Relaxed structures from a DFT study of an O vacancy holding one H in amorphous In-Ga-Zn oxide (In:Ga:Zn = 4:1:1)

They can include metastable forms and reference structures, such as a clean host or a free molecule. Learned potentials proposed many of the starting structures, and made any amorphous part.

A periodic cell (Ga12HIn48O101Zn12, charge +1), relaxed in r2SCAN:
174
Lattice="13.239 0 0 0 13.239 0 0 0 13.239" pbc="T T T"
O 5.475 7.483 0.102
O 10.539 10.853 0.276
In 5.505 3.66 0.543
O 11.165 4.957 0.543
O 4.13 0.043 0.733
O 1.704 1.981 0.708
O 8.071 8.329 0.696
In 0.585 3.902 0.804
O 3.397 10.001 0.782
O 6.831 12.124 0.82
O 11.541 8.283 0.9
In 3.542 7.875 1.011
In 4.895 11.331 1.016
Zn 8.785 1.834 1.052
O 0.343 6.067 1.168
Ga 11.777 6.534 1.197
In 7.136 6.562 1.232
O 6.769 1.99 1.323
O 9.168 13.169 1.272
In 13.054 0.844 1.367
In 13.238 9.446 1.479
O 8.778 5.189 1.798
O 4.376 2.729 2.108
O 3.115 5.999 2.116
In 2.902 0.979 2.216
O 12.485 2.75 2.171
In 10.681 11.581 2.187
O 1.599 8.415 2.254
O 6.039 5.193 2.433
Ga 7.795 12.42 2.365
O 1.248 12.946 2.386
In 10.735 4.143 2.474
O 11.658 0.055 2.747
O 9.301 2.595 2.845
Ga 5.808 1.643 2.941
O 11.248 6.124 2.977
O 4.286 8.317 3.003
O 12.386 10.595 2.956
Zn 3.072 3.819 3.068
O 1.177 4.384 3.09
In 1.177 6.48 3.141
O 5.298 11.014 3.095
O 8.906 11.19 3.145
In 7.732 4.203 3.329
O 4.459 0.489 3.644
H 7.457 8.793 3.648
O 6.964 0.134 3.732
In 4.465 6.234 3.728
In 10.81 1.49 4.038
O 2.292 2.087 4.041
In 2.571 9.014 4.103
In 0.224 12.397 4.114
In 0.223 2.987 4.263
O 12.981 7.717 4.294
In 5.636 9.221 4.344
O 6.629 2.649 4.362
Ga 11.22 7.157 4.461
Ga 5.529 12.179 4.521
O 11.246 3.594 4.555
O 3.96 4.409 4.7
In 8.505 9.868 4.704
O 10.426 8.849 4.775
O 1.288 10.455 4.804
O 12.744 1.145 4.901
O 2.449 6.976 4.89
O 8.353 5.216 5.018
O 5.8 7.171 4.954
In 12.525 9.671 5.014
Ga 3.293 0.827 5.143
O 9.67 0.419 5.353
O 6.633 10.866 5.396
O 1.787 13.036 5.538
In 7.814 1.235 5.609
Zn 5.37 3.473 5.624
O 3.904 9.663 5.634
O 12.109 11.637 5.579
O 4.329 12.58 5.948
Zn 2.78 3.584 6.155
In 9.973 4.598 6.183
O 10.793 6.563 6.177
Zn 2.612 11.249 6.243
In 7.064 6.285 6.344
O 4.1 2.051 6.366
O 0.875 3.103 6.396
O 7.967 8.171 6.623
O 9.104 10.654 6.576
Ga 2.154 6.552 6.692
In 10.489 12.234 6.722
In 0.547 0.92 6.808
O 8.735 2.813 6.805
O 0.424 5.883 6.935
O 6.896 0.068 7.047
In 9.973 8.677 7.041
O 6.095 4.432 7.093
O 12.165 8.966 7.079
O 3.02 5.059 7.335
Zn 4.387 8.689 7.269
Zn 7.152 11.248 7.298
O 11.389 3.811 7.541
Zn 12.311 7.063 7.463
Ga 13.2 4.224 7.611
In 4.942 0.582 7.702
O 11.947 0.628 7.678
O 5.59 7.074 7.833
O 2.678 7.899 7.829
O 1.564 11.294 7.903
In 10.352 2.06 8.009
O 8.63 5.459 8.167
O 5.683 9.877 8.245
O 1.95 1.015 8.332
O 9.552 0.132 8.397
In 7.489 3.661 8.53
In 13.11 10.299 8.53
O 11.064 11.024 8.534
In 4.637 5.314 8.555
In 7.051 8.329 8.679
O 6.202 1.831 9.04
O 9.154 8.503 9.065
O 11.563 6.848 9.238
O 4.281 12.64 9.237
O 7.569 11.461 9.293
Zn 1.844 2.583 9.449
O 0.421 3.96 9.362
In 7.758 0.37 9.533
In 11.428 12.934 9.534
O 8.893 2.425 9.638
In 2.093 12.507 9.573
In 9.631 6.323 9.803
O 0.513 8.708 9.791
In 2.538 8.04 9.948
In 9.46 10.439 9.938
O 3.462 3.528 9.956
O 6.101 4.572 9.973
In 5.151 10.919 10.028
O 13.173 11.88 10.168
O 3.673 6.274 10.293
O 3.25 9.935 10.272
O 11.483 1.65 10.437
Zn 5.231 2.766 10.47
Ga 12.254 7.972 10.563
O 6.563 7.818 10.672
O 10.47 4.493 10.827
O 1.444 1.449 11.013
In 12.614 4.703 11.037
Ga 10.038 2.68 11.08
O 10.274 12.111 11.088
O 11.194 9.366 11.159
Ga 3.037 4.756 11.277
In 5.734 6.102 11.526
O 7.569 0.253 11.646
Ga 12.963 1.52 11.634
O 2.654 12.294 11.585
O 12.646 6.667 11.774
O 9.415 6.852 11.829
O 8.469 10.098 11.829
In 12.109 11.297 12.032
O 1.441 4.848 12.14
O 5.463 10.654 12.082
O 4.904 2.001 12.218
In 2.454 10.297 12.21
O 2.423 8.014 12.309
In 2.992 0.948 12.377
O 12.633 3.12 12.447
In 6.71 9.034 12.405
O 4.351 4.847 12.548
In 8.753 12.073 12.648
O 9.305 2.822 12.739
Zn 1.102 6.75 12.708
O 12.531 0.113 12.759
In 9.271 4.967 12.83
O 7.072 5.048 12.877
In 9.885 8.76 12.851
O 0.461 10.337 12.946
Zn 6.175 0.646 12.979

A periodic cell (Ga12HIn48O101Zn12, charge +1), relaxed in HSE06:
174
Lattice="13.239 0 0 0 13.239 0 0 0 13.239" pbc="T T T"
O 5.476 7.481 0.097
O 10.547 10.855 0.273
In 5.508 3.619 0.514
O 11.151 4.96 0.558
O 1.699 1.978 0.734
O 8.07 8.309 0.661
O 4.036 0.013 0.761
In 0.594 3.89 0.811
O 3.432 9.998 0.75
O 6.792 12.16 0.807
O 11.549 8.268 0.879
Zn 8.796 1.846 1.047
In 3.554 7.891 1.017
In 4.882 11.35 1.031
O 0.33 6.048 1.188
Ga 11.768 6.527 1.221
In 7.132 6.555 1.214
O 9.15 13.165 1.235
O 6.769 1.994 1.311
In 13.051 0.849 1.393
In 13.22 9.441 1.485
O 8.764 5.183 1.79
O 4.389 2.741 2.101
O 3.124 6.04 2.127
In 2.887 0.986 2.238
O 12.499 2.762 2.179
In 10.679 11.598 2.171
O 1.586 8.433 2.265
Ga 7.783 12.433 2.336
O 1.228 12.97 2.429
In 10.735 4.143 2.476
O 6.058 5.246 2.469
O 11.63 0.072 2.74
O 9.313 2.605 2.84
Ga 5.811 1.656 2.934
O 12.365 10.6 2.942
O 11.201 6.128 2.979
O 4.269 8.342 3.023
Zn 3.089 3.818 3.093
O 1.196 4.395 3.11
In 1.194 6.489 3.135
O 5.311 11.028 3.095
O 8.9 11.206 3.112
In 7.732 4.234 3.334
O 4.464 0.51 3.645
O 6.968 0.144 3.713
In 4.478 6.253 3.728
H 7.455 8.799 3.663
In 10.819 1.503 4.04
O 2.303 2.093 4.055
In 2.554 9.007 4.125
In 0.222 12.4 4.137
O 6.641 2.661 4.349
In 0.228 2.999 4.259
O 12.96 7.724 4.27
In 5.62 9.241 4.356
O 11.249 3.595 4.546
Ga 11.206 7.164 4.457
Ga 5.543 12.194 4.517
O 3.981 4.43 4.706
In 8.51 9.897 4.67
O 10.408 8.849 4.768
O 1.269 10.45 4.803
O 12.753 1.161 4.889
O 2.423 6.985 4.906
O 8.341 5.215 5.036
O 5.781 7.2 4.972
In 12.503 9.674 4.998
Ga 3.299 0.826 5.151
O 9.684 0.446 5.359
O 6.634 10.866 5.39
In 7.829 1.254 5.584
Zn 5.38 3.473 5.63
O 3.889 9.664 5.646
O 12.091 11.638 5.555
O 1.781 13.05 5.56
O 4.331 12.584 5.932
Zn 2.792 3.585 6.165
In 9.97 4.604 6.179
O 10.787 6.559 6.164
Zn 2.592 11.248 6.248
In 7.05 6.3 6.339
O 4.107 2.042 6.378
O 0.873 3.12 6.393
O 9.122 10.661 6.534
Ga 2.157 6.548 6.71
O 7.964 8.155 6.657
In 10.495 12.242 6.717
In 0.535 0.953 6.801
O 8.736 2.821 6.794
O 6.897 0.077 6.98
O 0.431 5.891 6.981
In 9.954 8.688 7.03
O 6.107 4.442 7.097
O 12.14 8.979 7.063
O 3.041 5.062 7.338
Zn 4.393 8.694 7.287
Zn 7.187 11.256 7.287
Zn 12.294 7.073 7.449
O 11.387 3.803 7.517
Ga 13.192 4.226 7.618
In 4.976 0.56 7.683
O 11.944 0.641 7.67
O 5.605 7.074 7.846
O 2.697 7.878 7.854
O 1.557 11.263 7.922
In 10.343 2.065 7.984
O 8.638 5.444 8.202
O 5.69 9.867 8.294
O 9.568 0.148 8.385
O 1.876 1.009 8.361
In 7.491 3.665 8.53
In 13.097 10.292 8.532
O 11.075 11.043 8.522
In 4.647 5.332 8.559
In 7.057 8.324 8.698
O 6.224 1.798 9.036
O 9.152 8.528 9.059
O 11.535 6.879 9.221
O 7.638 11.48 9.248
O 4.263 12.618 9.188
O 0.398 3.948 9.368
In 7.791 0.365 9.529
Zn 1.818 2.569 9.491
In 11.437 12.942 9.524
O 8.908 2.433 9.618
In 2.072 12.506 9.559
In 9.643 6.309 9.808
O 0.505 8.699 9.773
In 9.472 10.444 9.928
O 3.445 3.502 9.98
O 6.083 4.554 9.965
In 2.519 8.018 9.96
In 5.081 10.906 10.033
O 13.163 11.879 10.17
O 3.66 6.261 10.3
O 3.232 9.893 10.304
O 11.484 1.627 10.47
Zn 5.214 2.737 10.451
Ga 12.252 7.961 10.554
O 6.583 7.779 10.681
O 10.495 4.486 10.824
O 1.437 1.439 11.062
Ga 10.043 2.685 11.067
In 12.623 4.68 11.053
O 10.302 12.095 11.076
O 11.206 9.355 11.167
Ga 3.043 4.741 11.285
In 5.742 6.082 11.532
O 2.673 12.273 11.549
O 7.629 0.244 11.626
Ga 12.954 1.506 11.669
O 12.679 6.643 11.73
O 9.431 6.83 11.826
O 8.484 10.096 11.824
O 5.498 10.652 12.049
In 12.116 11.294 12.031
O 4.909 1.945 12.21
O 1.459 4.826 12.166
In 2.433 10.289 12.219
O 2.407 8.008 12.338
In 2.981 0.912 12.392
In 6.715 9.025 12.382
O 12.643 3.118 12.464
O 4.374 4.815 12.536
In 8.787 12.061 12.625
O 9.299 2.832 12.72
Zn 1.099 6.725 12.724
O 12.54 0.103 12.796
In 9.274 4.961 12.834
In 9.887 8.751 12.837
Zn 6.231 0.641 12.94
O 7.068 5.033 12.882
O 0.458 10.348 12.967

A periodic cell (Ga12In48O102Zn12), relaxed in r2SCAN:
174
Lattice="13.239 0 0 0 13.239 0 0 0 13.239" pbc="T T T"
O 10.567 10.857 0.239
O 5.587 7.496 0.279
In 5.5 3.517 0.385
O 11.073 4.958 0.541
O 8.176 8.433 0.647
O 4.103 0.036 0.724
O 1.712 1.978 0.7
In 0.596 3.882 0.804
O 3.401 9.964 0.779
O 6.821 12.072 0.792
O 11.55 8.266 0.864
Zn 8.779 1.825 1.036
In 3.58 7.82 1.026
In 4.868 11.32 0.999
O 0.333 6.036 1.127
Ga 11.77 6.514 1.145
O 9.154 13.15 1.248
O 6.762 1.895 1.276
In 13.039 0.84 1.363
In 13.233 9.437 1.449
O 8.729 5.374 1.892
In 7.22 7.074 1.872
O 4.427 2.785 2.072
In 2.901 1.007 2.216
O 12.47 2.739 2.167
O 3.108 5.955 2.174
O 1.569 8.387 2.24
In 10.663 11.575 2.163
Ga 7.783 12.388 2.338
O 1.243 12.961 2.382
In 10.729 4.154 2.487
O 11.631 0.056 2.733
O 9.269 2.641 2.816
O 6.106 5.536 2.824
Ga 5.828 1.65 2.915
O 12.366 10.59 2.917
Zn 3.114 3.924 2.98
O 11.335 6.107 2.964
O 4.21 8.29 3.028
O 1.163 4.365 3.062
In 1.132 6.462 3.12
O 5.222 11.048 3.069
O 8.89 11.151 3.112
In 7.707 4.282 3.363
O 7.326 8.432 3.509
O 4.468 0.526 3.616
O 6.97 0.123 3.705
In 4.393 6.292 3.889
In 10.807 1.507 4.027
O 2.306 2.097 4.024
In 2.494 9.005 4.11
In 0.215 12.393 4.103
O 6.639 2.655 4.338
In 0.238 2.971 4.253
O 12.986 7.721 4.309
In 5.558 9.249 4.303
Ga 11.235 7.131 4.452
Ga 5.545 12.182 4.49
O 11.231 3.59 4.557
In 8.488 9.753 4.612
O 3.937 4.381 4.703
O 10.423 8.811 4.731
O 1.22 10.467 4.773
O 12.747 1.134 4.889
O 2.382 6.949 4.886
In 12.473 9.677 4.986
Ga 3.304 0.83 5.123
O 8.307 5.248 5.091
O 9.66 0.415 5.316
O 6.654 10.823 5.312
O 5.355 7.351 5.419
O 1.802 13.028 5.524
In 7.811 1.234 5.595
Zn 5.366 3.455 5.613
O 3.815 9.732 5.606
O 12.07 11.645 5.55
O 4.357 12.591 5.908
Zn 2.778 3.564 6.14
O 10.8 6.56 6.171
Zn 2.605 11.228 6.223
In 9.916 4.629 6.263
In 6.958 6.317 6.331
O 4.103 2.033 6.367
O 0.874 3.082 6.391
O 9.095 10.604 6.514
O 7.947 8.135 6.636
Ga 2.159 6.511 6.693
In 10.442 12.216 6.69
In 0.554 0.897 6.802
O 8.727 2.791 6.815
O 0.426 5.862 6.947
O 6.911 0.019 7.002
In 9.945 8.638 7.017
O 6.084 4.402 7.094
Zn 4.509 8.496 7.067
O 12.14 8.964 7.058
Zn 7.157 11.165 7.237
O 3.031 5.026 7.339
Zn 12.324 7.067 7.44
O 11.39 3.802 7.534
Ga 13.198 4.201 7.609
In 4.962 0.541 7.67
O 11.949 0.639 7.67
O 2.745 7.878 7.759
O 1.53 11.296 7.865
In 10.352 2.065 8.03
O 5.677 6.966 8.012
O 8.695 5.398 8.178
O 5.718 9.798 8.183
O 1.953 0.982 8.334
O 9.551 0.125 8.371
In 7.486 3.654 8.539
In 13.091 10.289 8.501
O 11.054 11.031 8.5
In 4.631 5.25 8.609
In 7.075 8.284 8.755
O 6.207 1.789 9.009
O 9.172 8.479 9.068
O 11.581 6.845 9.215
O 7.561 11.44 9.248
O 4.292 12.583 9.194
Zn 1.856 2.556 9.441
O 0.436 3.929 9.353
In 7.764 0.344 9.509
In 2.112 12.453 9.546
In 11.437 12.934 9.51
O 8.889 2.409 9.655
O 0.541 8.689 9.736
In 9.68 6.254 9.821
In 2.576 8.031 9.857
In 9.462 10.439 9.893
O 3.471 3.51 9.954
O 6.113 4.526 10.015
In 5.18 10.854 9.964
O 13.173 11.861 10.139
O 3.246 9.926 10.235
O 3.622 6.258 10.269
O 11.465 1.641 10.447
Zn 5.24 2.728 10.435
Ga 12.29 7.957 10.53
O 10.542 4.471 10.757
O 6.543 7.788 10.756
O 1.432 1.448 11.017
In 12.637 4.683 11.034
Ga 10.033 2.719 11.101
O 11.229 9.355 11.118
O 10.292 12.1 11.056
Ga 3.034 4.763 11.261
O 7.58 0.22 11.622
Ga 12.948 1.518 11.629
O 2.635 12.256 11.568
In 5.816 6.072 11.683
O 12.664 6.663 11.757
O 9.384 6.805 11.824
O 8.479 10.1 11.765
O 5.448 10.622 12.04
In 12.134 11.292 12.005
O 1.434 4.822 12.124
O 4.895 1.924 12.163
In 2.486 10.241 12.193
O 2.475 7.978 12.327
In 2.959 0.902 12.366
In 6.731 9.036 12.446
O 12.625 3.108 12.465
O 4.311 4.861 12.567
In 8.779 12.048 12.618
Zn 1.126 6.738 12.684
O 12.546 0.099 12.752
O 9.313 2.862 12.763
In 9.921 8.755 12.782
Zn 6.18 0.565 12.948
O 7.009 4.814 12.888
O 0.479 10.307 12.91
In 9.103 5.022 12.975

A periodic cell (Ga12HIn48O101Zn12, net moment 1 μB), relaxed in r2SCAN:
174
Lattice="13.239 0 0 0 13.239 0 0 0 13.239" pbc="T T T"
O 7.033 5.16 0.053
O 10.703 10.892 0.315
O 9.285 7.193 0.404
O 3.963 9.899 0.389
O 11.165 4.95 0.467
O 5.959 7.853 0.488
O 1.695 1.997 0.653
In 0.662 3.946 0.786
O 6.793 10.895 0.812
O 3.935 13.212 0.775
O 11.77 8.331 0.861
In 5.268 4.38 1.038
In 3.791 7.833 0.968
O 9.097 13.161 1.006
Zn 8.619 1.794 1.086
O 0.321 6.068 1.116
Ga 11.683 6.563 1.097
In 4.808 11.482 1.343
In 13.021 0.913 1.369
In 7.494 6.714 1.456
In 0 9.604 1.574
O 6.898 2.555 1.786
O 3.632 5.835 1.829
Ga 7.754 9.811 1.92
O 8.913 5.107 1.996
O 4.315 2.838 2.108
In 10.419 11.851 2.133
In 2.884 1.112 2.21
O 12.585 2.84 2.168
O 1.585 8.419 2.249
In 10.777 4.131 2.443
O 1.224 13.039 2.389
O 11.597 0.156 2.727
O 9.439 2.509 2.849
O 6.225 5.521 2.751
O 11.494 6.118 2.962
O 4.215 8.329 3.038
O 8.901 10.743 3.007
O 12.259 10.755 2.972
Ga 5.908 1.652 3.067
O 1.229 4.509 3.112
In 0.89 6.555 3.131
Zn 3.055 3.854 3.16
H 7.099 8.908 3.233
In 7.742 4.026 3.308
O 4.938 11.074 3.326
O 4.416 0.583 3.588
In 4.468 6.309 3.795
O 6.908 0.181 3.94
In 10.791 1.516 4.124
O 2.254 2.158 4.088
In 2.463 8.989 4.127
In 0.188 12.434 4.08
In 0.213 3.059 4.252
Ga 11.219 7.157 4.436
O 12.975 7.791 4.403
In 5.464 9.311 4.436
O 6.629 2.666 4.548
O 11.287 3.643 4.567
Ga 5.618 12.262 4.569
O 3.965 4.489 4.729
O 10.441 8.834 4.694
O 1.216 10.486 4.738
O 2.389 6.909 4.755
In 8.545 9.811 4.831
O 12.753 1.176 4.883
O 8.305 5.202 4.982
In 12.426 9.763 4.976
Ga 3.303 0.833 5.112
O 9.679 0.291 5.32
O 5.498 7.359 5.324
O 6.691 10.798 5.344
O 1.806 13.038 5.505
In 7.819 1.134 5.623
Zn 5.345 3.521 5.649
O 3.757 9.69 5.673
O 12.197 11.705 5.69
O 4.382 12.627 5.945
In 9.929 4.587 6.128
O 10.802 6.56 6.141
Zn 2.756 3.549 6.157
O 8.071 8.193 6.244
Zn 2.565 11.252 6.213
O 4.076 2.067 6.342
In 7.098 6.304 6.346
O 0.841 3.125 6.378
Ga 2.164 6.479 6.574
O 9.19 10.629 6.622
In 0.549 0.933 6.767
O 8.779 2.712 6.765
In 10.521 12.242 6.756
O 0.434 5.87 6.895
Zn 4.525 8.402 7.048
O 12.13 8.997 7.037
O 6.055 4.468 7.107
In 9.974 8.58 7.061
O 6.944 13.188 7.163
O 3.041 5.043 7.291
Zn 12.368 7.105 7.35
Zn 7.234 11.131 7.271
O 11.366 3.889 7.554
Ga 13.183 4.229 7.601
O 2.714 7.873 7.626
In 4.931 0.619 7.66
O 11.99 0.683 7.731
O 8.65 5.361 7.881
O 1.553 11.338 7.898
O 5.784 7.005 7.998
O 5.695 9.787 8.037
In 10.399 2.114 8.058
O 1.968 1.088 8.265
O 9.61 0.155 8.378
In 7.468 3.598 8.438
In 13.094 10.341 8.46
In 4.623 5.273 8.59
O 11.079 11.02 8.556
O 6.208 1.818 8.949
In 6.982 8.386 8.954
O 9.058 8.424 9.011
O 11.462 6.94 9.088
O 4.175 12.674 9.14
O 7.716 11.266 9.197
In 7.753 0.254 9.295
O 0.46 3.961 9.331
Zn 1.905 2.621 9.439
O 8.921 2.507 9.596
In 9.691 5.987 9.561
In 4.889 10.825 9.637
In 1.984 12.627 9.558
In 11.405 12.934 9.556
In 2.45 7.992 9.706
O 0.462 8.693 9.672
O 3.482 3.603 9.94
O 6.14 4.492 9.936
In 9.502 10.34 9.952
O 3.483 6.293 10.112
O 3.188 9.804 10.218
O 13.159 11.887 10.158
Zn 5.208 2.752 10.445
O 11.417 1.634 10.475
Ga 12.219 7.938 10.461
O 10.677 4.463 10.732
O 6.189 8.045 10.844
O 1.371 1.365 10.901
Ga 9.997 2.746 11.098
In 12.744 4.666 11.057
O 8.431 6.016 11.145
O 11.161 9.29 11.143
O 10.325 12.013 11.095
Ga 3.137 4.882 11.273
O 7.576 0.147 11.377
In 6.319 5.996 11.486
O 2.553 12.187 11.529
Ga 12.926 1.524 11.603
O 5.531 11.202 11.551
O 4.688 1.451 11.711
O 12.693 6.67 11.67
Zn 5.691 13.117 11.668
O 8.448 10.022 11.931
In 12.214 11.351 12.058
O 1.538 4.878 12.163
In 2.497 10.204 12.181
In 2.832 0.825 12.371
O 4.601 4.942 12.355
O 2.512 7.993 12.439
In 6.363 9.472 12.395
O 12.712 3.108 12.46
In 8.748 12.107 12.541
O 9.246 2.874 12.743
Zn 1.106 6.815 12.72
O 12.573 0.132 12.764
In 9.196 5.024 12.893
In 10.051 8.962 12.969
O 0.554 10.381 12.998

A periodic cell (Ga12HIn48O101Zn12, net moment 1 μB), relaxed in HSE06:
174
Lattice="13.239 0 0 0 13.239 0 0 0 13.239" pbc="T T T"
O 6.949 5.206 0.083
O 10.741 10.863 0.34
O 9.116 7.251 0.351
O 11.116 4.976 0.474
O 3.744 10.012 0.547
O 1.623 1.927 0.589
O 5.93 8.02 0.602
In 0.686 3.886 0.725
O 6.742 10.968 0.797
O 3.925 13.229 0.75
O 11.767 8.28 0.859
In 5.099 4.564 1.002
In 3.759 7.951 1.013
O 9.11 13.147 0.995
Zn 8.639 1.794 1.08
O 0.375 5.99 1.118
Ga 11.781 6.518 1.105
In 13.049 0.895 1.401
In 4.773 11.519 1.383
In 7.418 6.758 1.469
In 13.213 9.595 1.557
O 3.977 3.049 1.764
O 3.614 5.984 1.837
O 6.88 2.461 1.875
Ga 7.712 9.916 1.924
O 8.882 5.127 2.004
In 10.433 11.844 2.131
In 2.938 1.203 2.152
O 12.626 2.859 2.154
O 1.524 8.424 2.297
In 10.774 4.143 2.446
O 1.276 13.098 2.441
O 11.596 0.155 2.72
O 6.194 5.541 2.75
O 9.468 2.519 2.812
O 11.524 6.112 2.964
O 8.892 10.79 3.026
O 12.282 10.76 2.963
O 4.18 8.375 3.089
Ga 6.151 1.468 3.198
Zn 3.02 3.89 3.164
In 0.885 6.564 3.158
H 7.12 8.932 3.241
In 7.701 4.026 3.282
O 1.209 4.561 3.269
O 5.066 11.105 3.339
O 4.492 0.711 3.525
In 4.454 6.337 3.813
O 7.024 0.073 4.092
In 10.802 1.519 4.102
O 2.288 2.172 4.085
In 0.229 12.433 4.092
In 2.44 8.99 4.165
In 0.208 3.055 4.252
Ga 11.229 7.155 4.435
O 12.979 7.786 4.445
In 5.461 9.302 4.439
O 6.74 2.607 4.617
O 11.274 3.626 4.552
O 10.455 8.829 4.64
O 4.046 4.471 4.675
Ga 5.715 12.175 4.681
O 2.402 6.919 4.765
In 8.569 9.783 4.814
O 1.205 10.486 4.759
O 12.767 1.177 4.868
O 8.287 5.16 4.982
In 12.411 9.768 4.963
Ga 3.349 0.839 5.062
O 5.512 7.364 5.33
O 9.738 0.339 5.364
O 6.71 10.709 5.417
O 1.841 13.058 5.513
Zn 5.388 3.488 5.637
O 3.766 9.718 5.675
O 12.201 11.707 5.671
In 7.891 1.124 5.752
O 4.414 12.653 5.906
Zn 2.777 3.534 6.09
In 9.924 4.574 6.118
O 10.793 6.545 6.123
O 8.116 8.16 6.2
Zn 2.535 11.255 6.223
O 4.101 2.052 6.334
In 7.114 6.298 6.34
O 0.851 3.126 6.367
Ga 2.167 6.472 6.569
O 9.229 10.623 6.589
In 0.552 0.951 6.75
O 8.807 2.723 6.823
In 10.547 12.244 6.759
O 0.448 5.889 6.947
Zn 4.547 8.411 7.044
O 12.09 9.002 7.028
O 6.076 4.464 7.097
In 9.962 8.579 7.074
O 3.077 5.035 7.218
O 6.949 13.144 7.187
Zn 12.341 7.103 7.34
Zn 7.294 11.086 7.319
O 11.382 3.881 7.521
In 4.943 0.599 7.646
Ga 13.195 4.227 7.582
O 2.725 7.883 7.585
O 12.006 0.69 7.744
O 8.657 5.355 7.883
O 1.528 11.305 7.914
O 5.806 6.992 7.999
In 10.429 2.131 8.102
O 5.701 9.766 8.109
O 1.932 1.071 8.268
O 9.62 0.176 8.373
In 7.476 3.597 8.441
In 4.622 5.265 8.548
In 13.062 10.337 8.457
O 11.074 11.033 8.562
O 6.229 1.79 8.921
In 6.967 8.357 8.999
O 9.025 8.455 8.999
O 11.418 6.961 9.082
O 4.133 12.63 9.065
O 7.781 11.277 9.214
In 7.771 0.238 9.304
O 0.472 3.952 9.305
Zn 1.892 2.599 9.445
In 1.946 12.625 9.539
O 8.927 2.522 9.612
In 9.714 5.918 9.558
In 2.399 7.999 9.631
O 0.421 8.681 9.635
In 4.803 10.806 9.644
In 11.399 12.936 9.559
O 3.481 3.592 9.91
O 6.114 4.466 9.901
O 3.39 6.284 10.004
In 9.521 10.325 9.97
O 3.154 9.753 10.245
O 13.134 11.884 10.165
Zn 5.184 2.7 10.393
O 11.393 1.61 10.505
Ga 12.2 7.923 10.462
O 10.752 4.426 10.639
O 1.34 1.348 10.904
O 6.266 7.99 10.9
In 12.781 4.663 11.018
Ga 10.002 2.781 11.11
O 8.449 5.865 11.133
O 10.339 12.002 11.106
Ga 3.13 4.898 11.201
O 11.126 9.246 11.158
O 7.56 0.118 11.373
In 6.354 5.934 11.441
O 5.501 11.129 11.537
O 2.543 12.164 11.485
O 4.651 1.375 11.628
Ga 12.908 1.52 11.628
O 12.751 6.654 11.633
Zn 5.685 13.057 11.684
O 8.471 10.053 11.956
O 1.559 4.846 12.134
In 12.21 11.381 12.074
In 2.458 10.201 12.19
In 2.814 0.79 12.344
O 4.573 5.068 12.28
O 12.692 3.131 12.428
In 6.442 9.474 12.395
O 2.509 8.017 12.497
In 8.763 12.125 12.528
O 9.227 2.914 12.743
Zn 1.156 6.771 12.714
O 12.555 0.139 12.797
In 9.132 5.048 12.98
In 10.052 8.956 13.002
O 0.518 10.376 12.992
